Relaxed surfaces of TeS3Sn4 (Pm-3m)

Miller indices refer to the conventional cell with roughly a = 5.9 Å. A slab's termination, or an adsorbate's site, needn't be the most stable one. Unless it was free, the lattice is the bulk crystal's, which may come from another functional.

A (310) slab (18 S, 24 Sn and 6 Te atoms), relaxed in r2SCAN+rVV10 with the first 20 atoms held:
48
Lattice="5.9497 0 0 0 18.8146 0 0 0 25.5687" pbc="T T F"
Sn 0 8.467 10.903
S 2.975 8.467 10.903
Sn 0 17.874 10.903
S 2.975 17.874 10.903
S 0 5.644 11.844
Sn 2.975 5.644 11.844
Te 0 15.052 11.844
Sn 2.975 15.052 11.844
Sn 0 2.822 12.784
S 2.975 2.822 12.784
Sn 0 12.229 12.784
S 2.975 12.229 12.784
S 0 0 13.725
Sn 2.975 0 13.725
Te 0 9.407 13.725
Sn 2.975 9.407 13.725
Sn 0 6.585 14.666
S 2.975 6.585 14.666
Sn 0 15.992 14.666
S 2.975 15.992 14.666
Sn 0 0.493 7.146
S 2.975 0.604 7.442
Te 0 7.944 7.95
Sn 2.975 7.556 8.446
S 0 17.04 8.365
Sn 2.975 16.975 8.351
Sn 0 13.812 9.118
Sn 0 5.125 9.188
S 2.975 5.077 9.22
S 2.975 13.992 9.416
Te 0 1.997 9.657
Sn 2.975 1.65 9.813
Sn 2.975 11.447 10.242
S 0 11.43 10.262
Sn 2.975 3.466 15.343
S 0 13.461 15.606
Te 0 3.73 15.746
Sn 2.975 13.334 15.654
S 2.975 0.907 16.166
Sn 0 0.742 16.255
S 2.975 9.978 16.375
Sn 0 10.094 16.65
Sn 2.975 7.493 17.123
S 0 7.601 17.13
Sn 2.975 16.697 17.301
Te 0 16.781 17.923
S 2.975 14.192 18.061
Sn 0 13.883 18.172

A (211) slab (15 S, 20 Sn and 5 Te atoms), relaxed in r2SCAN+rVV10 with the first 12 atoms held:
40
Lattice="8.4141 0 0 0 10.3052 0 0 0 26.4248" pbc="T T F"
Sn 2.104 1.718 11.998
Sn 6.311 1.718 11.998
S 2.104 6.87 11.998
S 6.311 6.87 11.998
S 0 0 13.212
Te 4.207 0 13.212
Sn 0 5.153 13.212
Sn 4.207 5.153 13.212
S 2.104 3.435 14.427
S 6.311 3.435 14.427
Sn 2.104 8.588 14.427
Sn 6.311 8.588 14.427
S 2.37 3.486 7.472
Sn 6.799 8.863 7.554
Te 4.341 7.343 7.751
Sn 0.635 1.79 8.158
Sn 4.243 2.116 8.622
S 8.252 6.952 8.645
S 2.427 0.406 9.513
Sn 2.179 5.365 9.491
Sn 6.233 5.576 9.502
S 6.36 10.125 9.84
Te 8.405 3.528 10.515
Sn 4.193 8.672 10.486
S 4.132 3.372 10.956
Sn 8.377 8.513 11.001
Sn 8.377 1.792 15.423
S 4.132 6.933 15.469
Sn 4.193 1.633 15.939
Te 8.405 6.778 15.91
S 6.36 0.181 16.584
Sn 6.233 4.729 16.922
Sn 2.179 4.94 16.934
S 2.427 9.899 16.912
S 8.252 3.353 17.779
Sn 4.243 8.189 17.803
Sn 0.635 8.515 18.266
Te 4.341 2.963 18.673
Sn 6.799 1.442 18.87
S 2.37 6.819 18.953

A (310) slab (18 S, 24 Sn and 6 Te atoms), relaxed in r2SCAN+rVV10 with the first 20 atoms held:
48
Lattice="5.9497 0 0 0 18.8146 0 0 0 27.4502" pbc="T T F"
S 0 5.644 11.844
Sn 2.975 5.644 11.844
Te 0 15.052 11.844
Sn 2.975 15.052 11.844
Sn 0 2.822 12.784
S 2.975 2.822 12.784
Sn 0 12.229 12.784
S 2.975 12.229 12.784
S 0 0 13.725
Sn 2.975 0 13.725
Te 0 9.407 13.725
Sn 2.975 9.407 13.725
Sn 0 6.585 14.666
S 2.975 6.585 14.666
Sn 0 15.992 14.666
S 2.975 15.992 14.666
Te 0 3.763 15.607
Sn 2.975 3.763 15.607
S 0 13.17 15.607
Sn 2.975 13.17 15.607
Sn 0 0.642 7.011
S 2.975 0.601 7.24
Sn 2.975 16.92 7.973
S 0 17.123 8.147
Sn 0 13.797 9.133
Te 0 2.268 9.44
S 2.975 13.935 9.435
Sn 2.975 1.521 9.663
S 0 11.471 10.232
Sn 2.975 11.427 10.255
S 2.975 17.713 10.468
Sn 0 17.973 10.59
Sn 0 8.149 11.029
S 2.975 8.352 11.336
S 2.975 0.852 16.116
Sn 0 0.754 16.217
S 2.975 9.979 16.893
Sn 0 10.15 16.937
Sn 2.975 16.638 17.262
S 0 7.598 17.496
Sn 2.975 7.439 17.619
Te 0 16.828 17.772
S 2.975 14.076 18.021
Sn 0 13.901 18.123
Sn 2.975 10.773 19.447
Te 0 10.77 20.024
S 2.975 8.262 20.098
Sn 0 7.909 20.151

A (100) slab (9 S, 12 Sn and 3 Te atoms), relaxed in r2SCAN+rVV10 with the first 8 atoms held:
24
Lattice="5.9497 0 0 0 5.9497 0 0 0 29.1542" pbc="T T F"
Sn 0 0 13.09
S 2.975 0 13.09
S 0 2.975 13.09
Sn 2.975 2.975 13.09
Te 0 0 16.065
Sn 2.975 0 16.065
Sn 0 2.975 16.065
S 2.975 2.975 16.065
Sn 0 0 6.95
Sn 2.975 2.975 7.222
S 2.975 0 7.289
S 0 2.975 7.289
Te 0 0 9.848
S 2.975 2.975 9.813
Sn 2.975 0 9.899
Sn 0 2.975 9.899
S 2.975 0 19.242
S 0 2.975 19.242
Sn 2.975 2.975 19.195
Sn 0 0 19.286
S 2.975 2.975 21.798
Sn 2.975 0 21.854
Sn 0 2.975 21.854
Te 0 0 22.337

A (210) slab (12 S, 16 Sn and 4 Te atoms), relaxed in r2SCAN+rVV10 with the first 16 atoms held:
32
Lattice="5.9497 0 0 0 13.3039 0 0 0 23.5927" pbc="T T F"
Sn 0 5.322 9.801
S 2.975 5.322 9.801
S 0 11.974 9.801
Sn 2.975 11.974 9.801
Te 0 2.661 11.131
Sn 2.975 2.661 11.131
Sn 0 9.313 11.131
S 2.975 9.313 11.131
Sn 0 0 12.462
S 2.975 0 12.462
S 0 6.652 12.462
Sn 2.975 6.652 12.462
Sn 0 3.991 13.792
S 2.975 3.991 13.792
Te 0 10.643 13.792
Sn 2.975 10.643 13.792
Sn 0 10.989 7.386
S 0 4.005 7.514
Sn 2.975 4.072 7.511
S 2.975 10.734 7.544
Te 0 8.138 8.078
Sn 0 1.565 8.309
S 2.975 1.685 8.601
Sn 2.975 8.346 8.611
S 0 1.138 14.921
Sn 2.975 1.093 14.923
S 2.975 7.664 14.946
Sn 0 7.6 14.992
S 2.975 12.031 16.036
Sn 2.975 5.286 16.065
Sn 0 12.255 16.288
Te 0 5.039 16.603

A (110) slab (9 S, 12 Sn and 3 Te atoms), relaxed in r2SCAN+rVV10 with the first 12 atoms held:
24
Lattice="5.9497 0 0 0 8.4141 0 0 0 26.9012" pbc="T T F"
Sn 0 2.104 11.347
S 2.975 2.104 11.347
Sn 0 6.311 11.347
S 2.975 6.311 11.347
Te 0 0 13.451
Sn 2.975 0 13.451
S 0 4.207 13.451
Sn 2.975 4.207 13.451
Sn 0 2.104 15.554
S 2.975 2.104 15.554
Sn 0 6.311 15.554
S 2.975 6.311 15.554
Sn 0 6.545 7.363
S 2.975 6.377 7.546
Te 0 3.988 8.8
Sn 2.975 4.444 9.299
S 0 8.177 9.408
Sn 2.975 8.253 9.351
S 0 8.177 17.493
Sn 2.975 8.253 17.55
Sn 2.975 4.444 17.602
Te 0 3.988 18.101
S 2.975 6.377 19.355
Sn 0 6.545 19.538
